Monoclinic BiPTe3 from first principles

BiPTe3 was built from SbAsTe3 (C2/m; itself a constructed crystal) by replacing As by P, then replacing Sb by Bi.

We optimised the atoms and lattice with plane-wave r2SCAN+D3(BJ) in VASP, keeping the symmetry. We then ran the hybrid HSE06+D3(BJ) (VASP) on the result.

Computing times, on virtual CPUs of a shared Intel Xeon server
Method | k-points | One run
r2SCAN+D3(BJ) (VASP) | 8×8×3 | not given
r2SCAN+D3(BJ) (GPAW) | 8×8×3 | 9.2 min on 8 CPUs
OFR2 (VASP) | 8×8×3 | not given
HSE06+D3(BJ) (VASP) | 8×8×4 | not given
One run is the wall time to compute the 10-atom cell from scratch, at fixed geometry with those k-points, plus any analysis of its bands, orbitals and charges, which differs between methods. HSE06+D3(BJ) (VASP) takes its exact exchange from every second k-point along each axis.

Spin-orbit coupling is left out of the properties listed below, though the crystal holds Bi and Te. The formation energy's elemental references include orthorhombic P.

The crystal is monoclinic (C2/m). Its primitive cell in POSCAR format:
BiPTe3
1.0
7.2916 -2.0662 0.1046
7.2916 2.0662 0.1046
-1.6902 0 10.3796
P Bi Te
2 2 6
Direct
0.3791 0.3791 0.5551
0.6209 0.6209 0.4449
0.1926 0.1926 0.1384
0.8074 0.8074 0.8616
0.0319 0.0319 0.3167
0.9681 0.9681 0.6833
0.2259 0.2259 0.6421
0.7741 0.7741 0.3579
0.3862 0.3862 0.0618
0.6138 0.6138 0.9382

Property | r2SCAN+D3(BJ) | HSE06+D3(BJ)
Band gap (eV) | 0.33 | 0.58
Formation energy (eV/atom) | −0.002 | n/a
Volume per atom (Å³) | 31.35 | n/a

In r2SCAN+D3(BJ) the gap is indirect; the valence edge is mainly Te p; the conduction edge is mainly P p and Te p.